Relaxed structures: Im-3m Li(100) on Fd-3m ZrW2(100)

5 cells of Li(100) on 2 of ZrW2(100), with [012] along [001]; the film is strained by −2.1% and −2.1% in the plane and +4.1% along its normal. The learned potential PET-MAD placed the film on the substrate, for up to three pairs of terminations. DFT then relaxed up to 6 Å on each side of the interface, with the rest of the substrate held and the rest of the film rigid, and the same atoms of each slab alone.

The interface (Li35W28Zr14), relaxed in r2SCAN+rVV10:
77
Lattice="5.3788 5.3788 0 -5.3788 5.3788 0 0 0 38.4" pbc="T T F"
Zr 0.013 2.688 7.118
Zr 0.013 8.067 7.118
W -2.681 4.049 7.88
W 2.698 4.049 7.88
W -2.683 6.711 7.883
W 2.696 6.711 7.883
Zr -5.374 5.374 8.784
Zr 0.005 5.374 8.784
W -1.337 2.689 9.73
W 1.346 2.69 9.731
W -1.337 8.068 9.73
W 1.347 8.069 9.731
Zr -2.687 5.377 10.671
Zr 2.692 5.377 10.671
W 0.002 1.335 11.629
W 0.002 4.04 11.627
W 0.002 6.714 11.629
W 0.002 9.418 11.627
Zr -2.689 2.689 12.582
Zr 2.689 2.689 12.582
W -4.034 5.379 13.533
W -1.345 5.379 13.533
W 1.345 5.379 13.533
W 4.034 5.379 13.533
Zr 0.001 2.69 14.484
Zr -0.002 8.068 14.485
W -2.69 4.037 15.438
W 2.692 4.034 15.445
W -2.687 6.725 15.443
W 2.686 6.72 15.44
Zr -0.002 0.006 16.381
Zr 0.001 5.377 16.387
W -1.354 2.691 17.341
W 1.346 8.069 17.344
W 1.357 2.695 17.363
W -1.354 8.07 17.372
Zr -2.683 5.384 18.259
Zr 2.684 5.386 18.281
W 0.045 9.51 19.149
W -0.065 1.314 19.193
W 0.04 4.092 19.192
W -0.019 6.653 19.192
Li 2.679 8.067 19.821
Li 2.679 2.684 19.98
Li -1.377 5.207 21.216
Li -4.02 5.386 21.204
Li 3.942 5.456 21.359
Li 1.245 5.562 21.548
Li -0.291 8.273 21.728
Li 0.209 2.613 21.913
Li -2.847 2.993 22.388
Li -2.377 6.863 23.068
Li 2.408 3.903 23.982
Li -0.817 4.44 24.147
Li -4.346 5.149 24.071
Li 3.654 6.563 24.23
Li 0.397 7.372 24.294
Li 0.284 2.213 26.009
Li -2.943 3.289 26.009
Li 1.36 5.441 26.009
Li -1.867 6.517 26.009
Li -0.792 9.744 26.009
Li 2.435 3.291 27.763
Li -0.792 4.367 27.763
Li -4.02 5.443 27.763
Li 3.511 6.519 27.763
Li 0.283 7.594 27.763
Li 0.285 2.219 29.531
Li -2.942 3.295 29.531
Li 1.361 5.447 29.531
Li -1.867 6.522 29.531
Li -0.791 9.75 29.531
Li 2.436 3.295 31.447
Li -0.791 4.37 31.447
Li -4.018 5.446 31.447
Li 3.512 6.522 31.447
Li 0.285 7.598 31.447

The strained slab of Im-3m Li(100) alone (Li35), relaxed in r2SCAN+rVV10:
35
Lattice="5.3788 5.3788 0 -5.3788 5.3788 0 0 0 24" pbc="T T F"
Li -0.788 4.376 6.35
Li 2.437 3.298 6.355
Li -4.017 5.453 6.354
Li 3.513 6.525 6.351
Li 0.286 7.605 6.352
Li 0.282 2.223 8.386
Li -2.94 3.298 8.385
Li 1.36 5.451 8.386
Li -1.864 6.524 8.386
Li -0.791 9.754 8.386
Li 2.435 3.297 10.266
Li -0.791 4.373 10.269
Li -4.019 5.449 10.266
Li 3.511 6.524 10.268
Li 0.285 7.601 10.268
Li 0.283 2.22 11.981
Li -2.944 3.296 11.981
Li 1.359 5.447 11.981
Li -1.869 6.523 11.981
Li -0.793 9.751 11.981
Li 2.434 3.298 13.735
Li -0.793 4.374 13.735
Li -4.021 5.45 13.735
Li 3.51 6.525 13.735
Li 0.282 7.601 13.735
Li 0.284 2.226 15.503
Li -2.943 3.302 15.503
Li 1.36 5.453 15.503
Li -1.868 6.529 15.503
Li -0.792 9.756 15.503
Li 2.435 3.301 17.419
Li -0.792 4.377 17.419
Li -4.019 5.453 17.419
Li 3.511 6.529 17.419
Li 0.284 7.604 17.419

The interface (Li35W28Zr14), relaxed in r2SCAN+rVV10:
77
Lattice="5.3788 5.3788 0 -5.3788 5.3788 0 0 0 38.4" pbc="T T F"
W -2.686 4.115 7.265
W 2.692 4.115 7.265
W -2.686 6.639 7.267
W 2.693 6.639 7.267
Zr -5.376 5.379 8.094
Zr 0.003 5.379 8.094
W -1.334 2.688 8.975
W 1.346 2.691 8.977
W -1.334 8.067 8.975
W 1.346 8.07 8.977
Zr -2.685 5.377 9.932
Zr 2.694 5.377 9.932
W 0.002 1.34 10.875
W 0.002 4.033 10.876
W 0.002 6.719 10.875
W 0.002 9.412 10.876
Zr -2.689 8.066 11.824
Zr 2.69 8.066 11.824
W -4.034 5.379 12.79
W -1.345 5.379 12.79
W 1.345 5.379 12.79
W 4.034 5.379 12.79
Zr 0 2.689 13.741
Zr 0 8.068 13.741
W -2.688 4.034 14.699
W 2.686 4.035 14.7
W -2.693 6.724 14.699
W 2.692 6.722 14.699
Zr -0.001 5.379 15.653
Zr 5.376 5.38 15.653
W -1.334 2.688 16.62
W 1.33 2.69 16.626
W -1.361 8.069 16.596
W 1.354 8.067 16.592
Zr -2.697 5.377 17.491
Zr 2.691 5.382 17.515
W 0.012 1.243 18.525
W -0.001 4.139 18.504
W -0.007 6.76 18.501
W -0.019 9.382 18.505
Zr -2.604 2.689 19.291
Zr 2.596 2.694 19.329
Li -1.506 5.524 20.401
Li -3.995 5.11 20.515
Li 4.046 5.321 20.607
Li 1.322 5.507 20.592
Li 0.009 2.749 21.021
Li -0.054 8.034 21.369
Li 3.181 7.265 22.463
Li 2.291 3.855 22.553
Li -3.912 6.434 22.631
Li -0.995 4.778 22.716
Li 4.512 5.052 23.945
Li -3.358 3.903 23.988
Li 1.176 6.105 24.091
Li -1.761 7.252 24.114
Li 0.114 2.828 24.376
Li 2.292 3.949 25.888
Li -0.935 5.025 25.888
Li -4.163 6.101 25.888
Li 3.368 7.176 25.888
Li 0.14 8.252 25.888
Li 0.14 2.875 27.643
Li -3.088 3.951 27.643
Li 4.443 5.027 27.643
Li 1.215 6.103 27.643
Li -2.012 7.178 27.643
Li 2.293 3.955 29.41
Li -0.935 5.031 29.41
Li -4.162 6.106 29.41
Li 3.369 7.182 29.41
Li 0.141 8.258 29.41
Li 0.141 2.879 31.326
Li -3.086 3.954 31.326
Li 4.444 5.03 31.326
Li 1.217 6.106 31.326
Li -2.011 7.182 31.326
